Relaxed surfaces of Pd5B2 (C2/c)

Miller indices refer to the conventional cell with roughly a = 12.8 Å, b = 5.0 Å, c = 5.5 Å, beta = 97.0°. A slab's termination, or an adsorbate's site, needn't be the most stable one. Unless it was free, the lattice is the bulk crystal's, which may come from another functional.

A (100) slab (16 B and 40 Pd atoms), relaxed in r2SCAN:
56
Lattice="5.4917 0 0 0 9.9209 0 0 0 27.0468" pbc="T T F"
Pd 1.316 4.577 7.182
Pd 4.062 5.344 7.182
Pd 2.169 2.075 8.393
Pd 4.879 3.023 8.433
Pd 2.133 6.898 8.433
Pd 4.915 7.846 8.393
B 2.932 4.078 8.477
B 0.187 5.843 8.477
B 0.322 1.243 8.801
B 3.067 8.678 8.801
Pd 4.077 0.397 9.562
Pd 1.331 9.524 9.562
Pd 1.395 4.573 9.883
Pd 4.141 5.348 9.883
Pd 0.561 2.026 10.832
Pd 3.333 2.812 10.831
Pd 0.587 7.109 10.831
Pd 3.307 7.895 10.832
B 1.714 3.495 12.03
B 4.46 6.426 12.03
B 4.437 1.487 12.123
B 1.691 8.434 12.123
Pd 2.541 0.444 12.244
Pd 5.287 9.477 12.244
Pd 5.301 4.492 12.296
Pd 2.555 5.429 12.296
Pd 0.577 2.131 13.523
Pd 3.323 2.822 13.523
Pd 0.577 7.099 13.523
Pd 3.323 7.79 13.523
Pd 4.104 0.444 14.803
Pd 1.344 4.492 14.751
Pd 4.09 5.429 14.751
Pd 1.358 9.477 14.803
B 2.209 1.487 14.924
B 4.954 8.434 14.924
B 4.932 3.495 15.017
B 2.186 6.426 15.017
Pd 0.592 2.026 16.215
Pd 3.313 2.812 16.216
Pd 0.567 7.109 16.216
Pd 3.338 7.895 16.215
Pd 5.25 4.573 17.164
Pd 2.504 5.348 17.164
Pd 2.569 0.397 17.485
Pd 5.314 9.524 17.485
B 0.832 1.243 18.246
B 3.578 8.678 18.246
Pd 1.766 3.023 18.614
B 3.713 4.078 18.57
B 0.967 5.843 18.57
Pd 4.512 6.898 18.614
Pd 4.476 2.075 18.654
Pd 1.73 7.846 18.654
Pd 5.329 4.577 19.865
Pd 2.583 5.344 19.865

A (510) slab (20 B and 50 Pd atoms), relaxed in r2SCAN:
70
Lattice="5.4917 0 0 -0.7961 13.9477 0 0 0 25.0449" pbc="T T F"
Pd 2.544 0.541 7.718
B 3.627 4.359 7.799
Pd 2.564 6.163 7.821
Pd 3.305 9.073 7.778
B 1.448 10.043 7.791
Pd 1.753 3.429 7.861
Pd 2.502 11.799 7.918
Pd -0.18 5.511 8.101
Pd 4.521 13.775 8.052
Pd 4.507 2.558 8.171
Pd 0.566 8.195 8.163
Pd -0.24 11.092 8.163
B 0.931 1.608 8.578
B 4.143 7.375 8.727
B 2.871 13.872 9.369
B 1.376 5.666 9.726
Pd 3.289 4.553 9.954
Pd 1.674 10.097 9.978
Pd 2.531 1.734 10.147
Pd 0.959 12.996 10.058
Pd 2.553 7.426 10.21
Pd 4.456 9.46 10.262
Pd 5.273 1.141 10.433
Pd 0.539 3.802 10.39
Pd 3.699 12.218 10.421
Pd -0.207 6.82 10.512
B 0.089 11.232 10.826
B 4.172 3.031 11.178
B 2.858 9.398 11.65
B 1.413 1.194 12.068
Pd 1.69 5.642 12.18
Pd 3.314 0.182 12.285
Pd 0.951 8.635 12.371
Pd 1.751 11.281 12.386
Pd 2.557 2.983 12.544
Pd 4.446 5.009 12.501
Pd 4.456 10.659 12.659
Pd -0.236 13.304 12.673
Pd 3.689 7.81 12.76
Pd 5.313 2.35 12.865
B 0.098 6.798 12.977
B 3.349 12.542 13.395
B 2.831 4.961 13.867
B 0.626 10.707 14.219
Pd 1.718 1.172 14.532
Pd 1.729 6.851 14.611
Pd 2.507 9.722 14.624
Pd 0.972 4.19 14.655
Pd 4.45 0.565 14.835
Pd 1.75 12.48 14.783
Pd 4.472 6.258 14.898
Pd -0.244 8.943 14.987
Pd 3.713 3.439 15.091
Pd 4.533 11.843 15.067
B 0.135 2.325 15.319
B 3.335 8.067 15.676
B 2.86 0.617 16.318
B 0.58 6.383 16.467
Pd 1.691 2.481 16.944
Pd 2.496 5.434 16.874
Pd 0.954 10.847 16.882
Pd 0.149 13.745 16.882
Pd 1.685 8.165 16.993
Pd 3.705 10.14 17.127
Pd 4.438 1.828 17.223
B 3.375 3.632 17.246
Pd -0.242 4.563 17.184
Pd 4.459 7.451 17.327
B 4.759 11.896 17.254
Pd 2.901 12.866 17.267

A (11-1) slab (12 B and 30 Pd atoms), relaxed in r2SCAN:
42
Lattice="6.8945 0 0 2.4187 6.9939 0 0 0 24.4804" pbc="T T F"
Pd 6.773 3.153 7.296
Pd 5.06 5.337 7.541
Pd 1.731 1.147 7.712
B 6.399 0.992 7.865
Pd 2.391 5.943 7.877
B 7.364 5.019 8.119
Pd 4.511 0.129 8.388
Pd 4.383 2.844 8.675
B 3.823 4.846 9.15
Pd 1.882 3.638 9.267
B 2.845 1.571 9.4
Pd 6.707 1.718 9.734
Pd 6.276 4.591 9.844
Pd 4.404 6.691 10.093
Pd 8.554 6.056 10.74
Pd 4.251 1.206 11.023
Pd 3.737 4.137 11.254
B 7.762 4.099 11.307
Pd 1.75 2.074 11.612
B 6.663 0.898 11.696
Pd 6.137 2.96 12.172
Pd 6.111 5.743 12.308
B 3.166 0.811 12.784
Pd 3.604 6.629 12.868
Pd 1.617 4.566 13.226
B 4.486 4.605 13.173
Pd 5.578 0.503 13.457
Pd 3.694 2.647 13.741
Pd 0.95 2.012 14.387
Pd 5.972 4.112 14.636
Pd 5.541 6.985 14.747
B 0.09 0.138 15.08
Pd 3.471 5.065 15.214
B 1.53 3.857 15.33
Pd 7.865 5.86 15.805
Pd 5.318 1.581 16.092
B 4.884 3.684 16.361
B 3.43 0.718 16.615
Pd 2.963 2.761 16.603
Pd 1.204 0.562 16.768
Pd 7.188 3.366 16.939
Pd 5.475 5.55 17.184

A (021) slab (20 B and 50 Pd atoms), relaxed in r2SCAN:
70
Lattice="8.3035 0 0 0.6108 9.2771 0 0 0 25.4809" pbc="T T F"
Pd 2.355 4.927 7.801
B 7.943 7.837 7.826
Pd 5.927 8.01 7.777
Pd 7.347 0.586 8.028
B 5.123 0.799 8.023
Pd 4.225 2.7 8.008
Pd 1.312 2.25 8.161
Pd 7.848 5.872 8.299
Pd 4.989 5.469 8.457
Pd 1.625 7.699 8.454
Pd 3.131 0.079 8.631
B 3.89 7.203 8.633
Pd 6.821 3.254 8.786
B 1.059 0.525 9.243
B 2.784 3.612 9.282
Pd 5.38 1.077 10.044
Pd 0.837 4.157 10.078
B 0.675 6.247 10.086
Pd 2.896 5.946 10.229
Pd 7.802 8.065 10.215
Pd 5.042 7.587 10.414
Pd 2.587 2.008 10.615
Pd 8.126 1.498 10.692
Pd 4.645 3.756 10.712
B 6.869 3.268 10.829
Pd 6.762 5.417 10.851
Pd 2.249 8.589 11.002
B 4.758 5.84 11.598
B 6.543 9.068 11.674
Pd 0.75 6.418 12.197
Pd 3.932 0.253 12.348
B 3.781 2.385 12.354
Pd 6.031 1.981 12.532
Pd 2.588 4.191 12.517
Pd 8.103 3.703 12.604
Pd 6.293 7.342 12.877
Pd 8.366 9.064 12.949
Pd 3.505 6.854 12.964
Pd 1.551 1.516 13.133
B 2.312 8.661 13.127
Pd 5.343 4.627 13.284
B 7.854 1.978 13.807
B 1.335 5.205 13.883
Pd 3.844 2.457 14.479
Pd 7.634 5.628 14.63
B 7.528 7.777 14.652
Pd 5.659 0.271 14.789
Pd 1.448 7.289 14.769
Pd 3.506 9.037 14.866
Pd 1.051 3.458 15.067
Pd 6.595 2.98 15.266
Pd 3.197 5.099 15.252
Pd 0.102 0.691 15.437
B 5.418 4.798 15.395
Pd 5.256 6.889 15.402
B 4.423 1.243 16.238
B 3.309 7.433 16.199
Pd 7.576 7.792 16.694
B 2.203 3.843 16.848
Pd 2.351 1.689 16.85
Pd 4.468 3.347 17.027
Pd 1.104 5.577 17.024
Pd 6.549 5.174 17.182
Pd 4.782 8.796 17.32
B 0.359 0.969 17.458
Pd 6.438 1.182 17.453
Pd 1.868 8.345 17.473
Pd 8.469 3.035 17.704
B 6.453 3.208 17.655
Pd 3.738 6.118 17.68

A (511) slab (24 B and 60 Pd atoms), relaxed in r2SCAN:
84
Lattice="7.4004 0 0 0.3214 11.6424 0 0 0 25.619" pbc="T T F"
Pd 3.515 2.505 7.275
Pd 4.857 5.053 7.254
Pd 7.005 6.99 7.466
Pd 3.013 11.434 7.697
Pd 6.14 1.33 7.838
Pd 1.802 8.577 7.812
B 3.638 9.513 7.789
Pd 7.378 4.142 7.896
B 7.197 9.151 7.861
B 5.363 3.255 8.077
Pd 2.257 5.786 8.107
B 2.033 3.69 8.178
Pd 5.526 10.283 8.214
Pd 4.464 7.671 8.317
Pd 1.334 1.936 9.027
Pd 0.655 10.878 9.033
B 0.444 6.388 9.284
Pd 3.777 3.879 9.521
B 3.808 6.184 9.708
B 6.132 0.428 9.758
Pd 4.042 1.023 9.756
Pd 5.905 5.628 9.811
Pd 7.028 8.375 9.77
Pd 3.177 9.83 9.923
B 2.121 0.174 10.01
Pd 6.23 2.722 10.167
Pd 1.13 4.57 10.373
Pd 2.111 7.259 10.414
Pd 5.784 10.578 11.139
Pd 4.733 7.852 11.189
Pd 0.373 0.705 11.325
B 4.426 3.342 11.578
Pd 2.503 2.433 11.71
B 0.428 3.056 11.686
Pd 3.706 5.353 11.748
B 3.115 9.011 11.943
Pd 1.024 9.573 11.854
Pd 7.256 6.768 12.001
B 6.486 8.752 12.147
Pd 3.18 11.283 12.174
Pd 5.175 1.482 12.385
Pd 6.206 4.231 12.424
Pd 1.404 4.725 13.195
Pd 2.434 7.475 13.234
Pd 4.751 9.316 13.445
B 1.124 0.205 13.472
Pd 0.354 2.189 13.618
B 4.816 11.588 13.676
Pd 6.907 11.026 13.765
Pd 3.903 3.603 13.871
B 7.182 5.9 13.933
Pd 5.107 6.524 13.909
B 3.183 5.615 14.041
Pd 7.237 8.252 14.294
Pd 2.876 1.104 14.43
Pd 2.146 10.021 14.48
Pd 5.498 1.698 15.205
Pd 6.479 4.387 15.246
Pd 1.379 6.235 15.452
B 5.488 8.782 15.609
Pd 4.754 10.769 15.696
Pd 0.582 0.581 15.849
Pd 1.704 3.329 15.808
B 3.802 2.772 15.911
Pd 3.568 7.934 15.863
B 1.477 8.529 15.861
Pd 3.833 5.077 16.098
B 7.166 2.568 16.335
Pd 6.275 7.021 16.592
Pd 7.276 9.721 16.586
Pd 3.145 1.286 17.302
B 5.577 5.266 17.441
Pd 2.405 10.316 17.405
Pd 5.353 3.17 17.512
B 2.246 5.702 17.542
Pd 0.231 4.815 17.723
Pd 5.807 0.38 17.807
Pd 1.47 7.627 17.781
B 4.293 11.086 17.83
B 0.734 11.448 17.758
Pd 4.918 9.165 17.922
Pd 0.604 1.967 18.153
Pd 4.094 6.451 18.344
Pd 2.752 3.904 18.365

A (112) slab (20 B and 50 Pd atoms), relaxed in r2SCAN:
70
Lattice="6.8945 0 0 -2.9348 10.9531 0 0 0 25.4742" pbc="T T F"
Pd 1.155 7.616 7.337
Pd 2.728 2.616 7.436
Pd -1.319 6.361 7.907
Pd 3.586 8.581 8.012
Pd 1.576 10.568 8.004
Pd -0.185 1.397 8.122
B 4.488 1.684 8.15
B -2.245 10.477 8.27
Pd 4.941 3.672 8.481
Pd 2.917 5.731 8.531
Pd -0.762 9.085 8.632
B 1.395 2.564 8.952
Pd 0.525 4.377 8.982
B 1.604 8.604 9.045
Pd 2.248 0.736 9.383
B -2.002 7.496 9.42
Pd 0.533 6.959 9.915
Pd 3.764 10.285 10.139
Pd 4.732 1.491 10.305
Pd 2.829 3.536 10.349
B 5.816 3.718 10.416
B 2.064 5.567 10.431
Pd 4.944 5.602 10.565
Pd 3.036 7.6 10.626
Pd 1.057 9.757 10.756
Pd 0.376 2.239 10.964
Pd -1.365 8.283 11.384
B 2.884 1.656 11.479
B 6.186 0.547 11.785
Pd 0.482 4.877 11.782
Pd 1.704 0.025 12.085
Pd 4.958 3.341 12.374
Pd 2.961 5.583 12.559
Pd 1.064 7.584 12.672
B 4 7.621 12.705
B 0.232 9.53 12.769
Pd 3.169 9.567 12.802
Pd 4.206 0.615 12.915
Pd 2.209 2.857 13.1
Pd -1.431 6.173 13.389
Pd -0.209 1.321 13.692
B 0.981 5.651 13.689
B 4.283 4.542 13.996
Pd -1.297 8.868 14.09
Pd -0.104 3.959 14.51
Pd 3.175 7.394 14.718
Pd 1.196 9.55 14.849
Pd 2.223 0.596 14.909
B 5.103 0.631 15.043
B 1.351 2.48 15.058
Pd 4.338 2.662 15.125
Pd 2.435 4.707 15.169
Pd 0.468 6.866 15.335
Pd 3.699 10.192 15.559
Pd 4.919 5.462 16.091
B -0.66 9.655 16.054
B 2.628 8.547 16.429
Pd -0.252 1.82 16.492
B 5.772 3.634 16.522
Pd -1.9 8.066 16.842
Pd 4.25 0.467 16.943
Pd 2.226 2.526 16.993
B -0.417 6.674 17.204
B 2.679 4.514 17.324
Pd 0.457 4.801 17.352
Pd 2.657 6.583 17.47
Pd 0.646 8.57 17.462
Pd -1.343 10.79 17.567
Pd 4.439 3.582 18.038
Pd 3.077 9.535 18.137

A (311) slab (16 B and 40 Pd atoms), relaxed in r2SCAN:
56
Lattice="7.4004 0 0 -3.0036 8.7986 0 0 0 24.8449" pbc="T T F"
Pd 0.828 1.167 7.285
B -1.566 8.095 7.805
Pd 1.801 5.581 7.941
B 1.999 7.812 7.912
Pd 3.992 7.191 7.977
Pd 3.309 0.174 8.106
Pd -0.304 3.642 8.129
Pd 5.837 0.976 8.619
Pd -0.737 6.404 8.677
Pd 4.499 4.442 8.829
Pd 2.265 2.891 8.99
B 4.262 2.242 9.091
B 0.29 2.052 9.278
Pd 0.965 0.085 9.773
B 2.68 5.308 9.801
Pd 1.853 7.413 9.918
B -1.414 5.141 10.277
Pd 0.73 4.726 10.532
Pd 5.99 2.863 10.552
Pd 4.335 6.438 10.736
Pd 3.635 1.093 10.777
Pd 3.357 3.904 11.387
Pd -0.442 7.216 11.417
Pd 1.049 2.031 11.579
Pd 6.275 0.238 11.669
B -2.037 8.556 11.915
B 1.315 8.296 12.136
Pd -1.455 4.858 12.397
Pd 2.095 6.337 12.448
B -0.675 2.9 12.709
B 2.677 2.639 12.93
Pd 4.77 2.159 13.176
Pd 2.596 0.365 13.266
Pd 1.083 3.979 13.428
Pd 4.684 7.291 13.458
Pd 0.009 1.303 14.068
Pd 3.706 4.757 14.108
Pd -0.09 6.469 14.313
Pd 2.051 8.332 14.293
B 2.054 6.054 14.567
Pd -1.213 3.783 14.927
B 5.361 5.887 15.044
Pd 2.679 2.311 15.072
B 3.354 0.345 15.567
B 6.782 0.155 15.754
Pd -1.624 8.304 15.855
Pd 3.542 6.753 16.016
Pd 5.208 1.421 16.226
Pd 1.377 4.791 16.168
Pd 0.335 2.223 16.739
Pd 0.944 7.553 16.716
B 6.042 3.383 16.932
Pd 4.048 4.004 16.868
Pd -1.16 5.615 16.904
B 2.207 3.1 17.04
Pd 2.816 1.23 17.56

A (31-2) slab (20 B and 50 Pd atoms), relaxed in r2SCAN:
70
Lattice="8.3035 0 0 2.2346 9.5788 0 0 0 25.6997" pbc="T T F"
Pd 4.249 5.242 7.71
B 2.171 5.59 7.889
Pd 5.559 1.661 8.201
Pd 8.294 5.594 8.33
Pd 7.844 8.441 8.375
Pd 8.163 2.313 8.517
B 4.244 3.247 8.468
Pd 2.174 7.426 8.537
Pd 2.889 1.205 8.598
Pd 2.137 3.775 8.604
B 6.06 6.208 8.625
Pd 5.05 7.935 8.746
B 6.832 0.235 9.311
Pd 6.176 4.216 9.387
B 8.347 3.937 9.744
Pd 0.716 0.072 9.814
Pd 4.07 5.851 10.368
Pd 4.548 0.136 10.53
Pd 4.047 2.902 10.506
Pd 6.891 6.672 10.538
B 2.583 0.962 10.641
B 2.861 7.6 10.596
Pd 6.778 1.744 10.838
Pd 1.301 5.491 10.766
Pd 9.145 8.296 10.843
Pd 1.278 2.616 11.009
B 5.223 4.376 11.541
Pd 4.683 8.427 11.604
Pd 7.476 4.194 11.894
B 6.886 8.209 12.026
Pd 0.314 0.404 12.588
Pd 3.064 4.342 12.662
Pd 2.6 7.088 12.666
Pd 3.081 1.257 12.773
B 9.342 5.093 12.818
B 7.407 2.124 12.882
Pd 5.365 5.96 12.926
Pd 5.845 0.129 13.034
Pd 5.381 2.875 13.038
Pd 8.132 6.813 13.112
B 3.794 8.587 13.674
Pd 0.97 3.023 13.806
Pd 5.998 8.369 14.095
B 3.223 2.84 14.159
Pd 7.167 4.6 14.69
Pd 7.144 1.726 14.934
Pd 1.668 5.473 14.862
Pd 9.839 8.5 14.857
B 5.863 6.255 15.059
B 7.819 9.196 15.104
Pd 1.554 0.545 15.162
Pd 4.399 4.315 15.194
Pd 3.897 7.081 15.17
Pd 4.375 1.366 15.332
Pd 7.73 7.144 15.885
B 8.403 3.28 15.956
Pd 2.27 3.001 16.313
B 9.917 6.982 16.388
Pd 5.631 8.861 16.953
B 2.386 1.009 17.075
Pd 6.309 3.442 17.096
Pd 5.556 6.012 17.102
B 4.202 3.97 17.232
Pd 8.586 4.904 17.182
Pd 8.507 9.37 17.162
Pd 2.837 8.354 17.324
Pd 8.455 1.623 17.37
Pd 2.887 5.556 17.499
B 6.275 1.626 17.81
Pd 4.196 1.975 17.99

A (010) slab (20 B and 50 Pd atoms), relaxed in r2SCAN:
70
Lattice="5.4917 0 0 -1.5923 12.7668 0 0 0 26.1988" pbc="T T F"
B 0.111 1.474 7.676
B 1.043 11.293 7.676
Pd 4.119 0 7.841
Pd 4.11 2.793 7.791
Pd 2.604 5.208 7.838
Pd 4.042 7.559 7.838
Pd 2.536 9.973 7.791
Pd 1.373 0 8.428
Pd 1.4 2.782 8.407
Pd -0.247 9.985 8.407
Pd -0.166 5.179 8.595
Pd 1.32 7.588 8.595
B 2.984 1.547 9.112
B 3.661 11.22 9.112
B 1.66 4.974 9.607
B -0.506 7.793 9.607
Pd 4.906 1.254 10.148
Pd 1.739 11.512 10.148
Pd 3.267 3.68 10.286
Pd 3.323 6.383 10.316
Pd 3.378 9.087 10.286
Pd 0.536 3.672 10.946
Pd 0.618 9.095 10.946
Pd 2.161 1.207 11.037
Pd 0.577 6.383 10.99
Pd -1.008 11.56 11.037
B 4.441 4.905 11.638
B 2.204 7.862 11.638
B 0.261 1.462 12.09
B 0.892 11.305 12.09
Pd 2.539 5.151 12.65
Pd 4.106 7.616 12.65
Pd 4.119 0 12.764
Pd 4.162 2.703 12.767
Pd 2.484 10.064 12.767
Pd 1.373 0 13.435
Pd 1.416 2.703 13.432
Pd -0.262 10.064 13.432
Pd -0.206 5.151 13.549
Pd 1.36 7.616 13.549
B 3.007 1.462 14.109
B 3.638 11.305 14.109
B 1.695 4.905 14.561
B -0.542 7.862 14.561
Pd 4.907 1.207 15.162
Pd 3.323 6.383 15.209
Pd 1.738 11.56 15.162
Pd 3.281 3.672 15.253
Pd 3.364 9.095 15.253
Pd 0.521 3.68 15.913
Pd 0.577 6.383 15.883
Pd 0.633 9.087 15.913
Pd 2.16 1.254 16.051
Pd -1.007 11.512 16.051
B 4.406 4.974 16.591
B 2.239 7.793 16.591
B 0.239 1.547 17.087
B 0.915 11.22 17.087
Pd 2.58 5.179 17.604
Pd 4.066 7.588 17.604
Pd 4.119 0 17.771
Pd 4.146 2.782 17.792
Pd 2.499 9.985 17.792
Pd 1.373 0 18.358
Pd 1.364 2.793 18.408
Pd -0.142 5.208 18.361
Pd 1.296 7.559 18.361
Pd -0.21 9.973 18.408
B 2.857 1.474 18.522
B 3.788 11.293 18.522

A (51-1) slab (20 B and 50 Pd atoms), relaxed in r2SCAN:
70
Lattice="7.4004 0 0 -1.503 10.7658 0 0 0 24.5272" pbc="T T F"
Pd 4.829 8.001 7.268
Pd 3.657 10.526 7.539
Pd 1.78 4.278 7.603
Pd -0.38 6.115 7.635
B 5.8 1.695 7.827
B 2.029 2.065 7.911
Pd 3.996 2.656 7.927
Pd 0.005 8.933 7.873
Pd 0.317 0.911 8.078
Pd 4.386 5.429 8.226
Pd 2.174 7.129 8.187
B 5.41 9.547 8.446
Pd 6.667 3.476 8.492
B 1.988 9.211 8.503
Pd 2.876 0.361 9.164
B 2.635 5.077 9.323
B 6.109 5.313 9.417
Pd 3.696 8.956 9.697
Pd 1.767 2.79 9.828
Pd 5.952 7.409 9.76
Pd 5.53 1.26 9.951
Pd 0.727 5.485 10.132
Pd -1.22 10.119 10.375
Pd 4.325 3.86 10.485
Pd 1.087 8.496 10.472
B 0.176 1.448 10.672
B 3.599 1.735 10.779
Pd 3.338 6.42 10.851
Pd 6.906 3.256 11.506
B -0.669 7.887 11.665
Pd 2.653 10.391 11.823
Pd 1.848 1.146 11.916
Pd 5.931 5.78 11.89
B 2.672 8.187 11.878
Pd 2.177 4.157 12.255
Pd 4.792 8.482 12.272
Pd 6.624 0.727 12.612
B 4.297 4.452 12.649
Pd 1.038 6.859 12.637
Pd 4.316 2.248 12.705
B 0.238 4.752 12.863
Pd 0.064 9.383 13.021
B 4.873 0.138 13.748
Pd 3.632 6.219 13.676
B 0.895 0.425 13.855
Pd 2.644 8.779 14.042
Pd 5.882 4.143 14.055
Pd 0.789 2.52 14.153
Pd 6.242 7.154 14.395
Pd 2.942 0.613 14.576
Pd 5.202 9.849 14.699
Pd 3.273 3.683 14.83
Pd 1.017 5.23 14.767
B 0.86 7.326 15.111
B 4.334 7.562 15.204
Pd 5.596 1.512 15.364
B 4.981 3.427 16.024
Pd 0.303 9.162 16.036
B 1.559 3.092 16.081
Pd 4.795 5.51 16.34
Pd 2.583 7.21 16.301
Pd 0.755 0.962 16.449
Pd 2.973 9.982 16.6
B 4.94 10.574 16.616
B 2.672 0.179 16.7
Pd -0.436 3.706 16.654
Pd -0.052 6.524 16.892
Pd 5.189 8.36 16.924
Pd 3.312 2.113 16.988
Pd 2.14 4.638 17.259

A (221) slab (20 B and 50 Pd atoms), relaxed in r2SCAN:
70
Lattice="6.8945 0 0 -0.5162 12.0406 0 0 0 24.2841" pbc="T T F"
Pd 4.239 10.042 7.278
Pd 0.252 0.946 7.745
Pd 5.603 6.37 7.662
Pd 1.101 7.816 7.687
B 5.651 8.424 7.806
Pd 5.47 3.416 7.899
Pd 2.736 2.488 8.137
Pd 1.045 4.853 8.138
B 2.241 9.56 8.136
Pd -0.086 10.177 8.141
B 2.398 6.343 8.159
Pd 2.275 11.676 8.33
B 5.253 11.64 8.371
Pd 3.607 7.88 8.764
Pd 3.578 5.03 9.235
Pd 4.85 1.14 9.48
B 2.069 1.197 9.595
Pd 0.507 2.704 9.826
B 5.064 3.278 9.849
Pd 6.157 7.964 9.822
Pd 4.414 10.384 9.94
B 1.594 4.468 10.199
Pd 6.09 5.133 10.234
Pd 1.691 9.55 10.193
Pd -0.048 11.989 10.287
Pd 1.687 6.64 10.436
B 4.66 6.667 10.578
Pd 3.05 2.793 10.849
Pd 2.97 0.017 11.326
B 0.928 8.19 11.712
Pd 3.775 8.205 11.706
Pd 5.536 2.892 11.886
Pd 6.285 9.725 11.928
Pd 3.787 5.333 12.017
B 3.875 10.373 11.984
Pd 1.079 4.503 12.267
B 0.475 11.503 12.3
Pd 5.476 0.11 12.356
Pd 6.225 6.943 12.398
Pd 1.092 1.63 12.578
B 3.939 1.646 12.572
Pd 1.896 9.818 12.958
Pd 1.817 7.043 13.435
B 0.206 3.169 13.706
Pd 3.18 3.196 13.848
Pd 4.399 9.887 13.998
Pd 3.176 0.285 14.092
Pd 5.671 4.703 14.05
B 3.273 5.368 14.085
Pd -0.064 11.493 14.344
B -0.198 6.558 14.435
Pd 5.604 1.872 14.462
Pd 4.36 7.132 14.458
B 2.798 8.638 14.689
Pd 0.016 8.696 14.804
Pd 1.288 4.805 15.049
Pd 1.259 1.956 15.52
B 5.992 10.236 15.913
Pd 2.076 10.2 15.954
B 2.626 0.275 16.148
B 2.469 3.493 16.125
Pd 3.822 4.983 16.147
Pd 2.131 7.348 16.147
Pd 4.436 11.699 16.143
Pd 6.291 6.42 16.386
B 6.11 1.411 16.478
Pd 4.614 8.89 16.539
Pd 3.765 2.02 16.597
Pd 6.157 3.465 16.622
Pd 0.111 11.834 17.006

A (22-1) slab (20 B and 50 Pd atoms), relaxed in r2SCAN:
70
Lattice="6.8945 0 0 3.0528 11.6586 0 0 0 24.9577" pbc="T T F"
Pd 5.439 9.822 7.247
Pd 4.962 6.975 7.689
Pd 2.606 3.843 8.001
Pd 2.986 10.664 7.999
Pd 7.416 5.666 8.14
B 8.196 9.515 8.105
B 3.359 5.733 8.195
Pd 1.899 0.955 8.3
Pd 6.801 2.816 8.273
Pd 2.5 7.799 8.373
B 5.895 0.929 8.466
Pd 7.317 11.285 8.531
B 4.462 8.814 8.669
Pd 6.848 8.405 9.131
Pd 4.938 4.738 9.236
Pd 4.35 2.076 9.644
B 7.228 4.359 9.703
B 2.73 0.729 10.141
Pd 2.431 5.552 10.12
Pd 5.006 10.343 10.108
Pd 6.777 0.738 10.313
Pd 4.364 7.561 10.437
Pd 1.853 2.814 10.526
B 8.295 7.542 10.489
Pd 9.131 9.553 10.504
B 3.855 3.873 10.864
Pd 6.763 6.154 10.862
Pd 6.208 3.438 11.324
Pd 7.332 11.496 11.425
Pd 6.716 8.74 11.915
B 9.681 11.029 11.968
Pd 1.79 0.489 12.245
Pd 4.363 5.367 12.281
Pd 2.261 7.392 12.413
B 5.131 7.397 12.401
Pd 3.727 2.546 12.545
B 0.857 2.54 12.557
Pd 1.625 4.571 12.676
Pd 4.198 9.449 12.713
Pd 6.166 1.197 13.042
B 6.254 10.567 12.99
Pd 8.603 10.1 13.533
Pd 6.675 6.499 13.634
Pd 6.119 3.784 14.096
B 2.133 6.064 14.094
Pd 4.135 7.124 14.432
Pd 3.751 0.385 14.454
Pd 1.623 2.376 14.52
B 4.587 2.396 14.469
Pd 6.105 9.2 14.645
Pd 3.556 4.385 14.838
B 3.257 9.209 14.817
Pd 4.034 11.254 14.85
B 5.654 5.579 15.255
Pd 8.533 7.861 15.314
Pd 7.944 5.2 15.721
Pd 6.034 1.532 15.827
B 1.525 1.123 16.289
Pd 8.617 10.311 16.426
B 6.987 9.009 16.492
Pd 3.488 2.138 16.585
Pd 6.081 7.122 16.685
Pd 4.089 8.983 16.658
B 2.629 4.205 16.763
Pd 5.466 4.271 16.817
B 4.686 0.422 16.852
Pd 3.381 6.094 16.957
Pd 6.054 10.932 16.959
Pd 1.025 2.963 17.269
Pd 0.549 0.115 17.711

A (312) slab (24 B and 60 Pd atoms), relaxed in r2SCAN:
84
Lattice="9.2971 0 0 -2.9363 9.3874 0 0 0 25.4557" pbc="T T F"
Pd 6.065 7.095 7.334
Pd 2.783 1.832 7.438
Pd 3.401 8.144 7.356
Pd 6.731 1.46 7.644
B -1.195 7.402 7.563
Pd -0.021 2.784 7.708
B 2.119 6.565 7.655
Pd 6.968 4.449 7.901
Pd 3.901 5.365 7.922
Pd 0.26 5.684 7.944
Pd 0.683 8.353 7.936
B 5.156 9.118 8.136
Pd -2.076 9.368 8.142
B 4.462 0.932 8.199
Pd 4.794 2.863 9.024
B 1.228 1.885 9.068
B 6.929 2.911 9.243
Pd 1.983 3.835 9.334
Pd -1.586 6.913 9.517
Pd 2.329 6.584 9.726
Pd 4.921 7.76 9.743
Pd 5.638 0.141 9.772
Pd 8.404 1.242 9.817
Pd 2.853 0.949 10.015
B 3.779 4.816 9.983
Pd -0.713 4.011 10.178
B 0.175 5.92 10.209
Pd 5.818 5.064 10.332
Pd 0.463 7.85 11.158
Pd 6.483 2.488 11.331
B 2.581 8.104 11.346
B 6.12 6.949 11.358
Pd -2.258 8.886 11.361
Pd 1.033 2.225 11.619
Pd 3.7 3.368 11.596
Pd 1.371 5.103 11.81
Pd 4.002 6.3 11.913
B 8.268 1.546 12.039
B 2.448 0.541 12.086
Pd -1.394 5.972 12.073
Pd 4.303 9.094 12.185
Pd 4.547 0.734 12.322
Pd -0.856 3.443 13.134
Pd 5.748 4.469 13.271
B 4.72 2.63 13.417
B 1.243 3.635 13.37
Pd 2.148 7.592 13.383
Pd 6.049 7.264 13.543
Pd -0.617 8.461 13.645
Pd 2.657 1.951 13.837
Pd -0.009 0.808 13.86
Pd 6.505 1.689 14.124
Pd 3.013 4.677 14.094
B 7.471 5.459 14.11
B 3.932 6.615 14.098
Pd 0.291 5.713 14.297
Pd 4.234 8.499 15.124
B 0.579 7.644 15.247
Pd 4.404 0.165 15.278
Pd 0.838 3.227 15.44
B 6.273 8.748 15.472
Pd 4.584 2.934 15.639
Pd 7.35 4.035 15.684
Pd 5.131 5.804 15.713
Pd -1.575 6.98 15.73
Pd 2.341 6.651 15.939
Pd 1.708 0.341 16.122
B 6.059 1.265 16.212
Pd 8.194 1.313 16.431
B 2.463 2.292 16.388
B -0.772 3.245 17.257
Pd 2.83 4.195 17.314
B 4.896 4.445 17.32
Pd 0.071 5.21 17.519
Pd 0.494 7.879 17.511
Pd 6.15 8.199 17.534
Pd 3.084 9.115 17.555
Pd 3.711 1.392 17.748
Pd 6.257 2.716 17.811
B -1.364 6.999 17.8
B 1.95 6.161 17.892
Pd 0.907 2.345 18.017
Pd 6.65 5.419 18.1
Pd 3.987 6.469 18.122
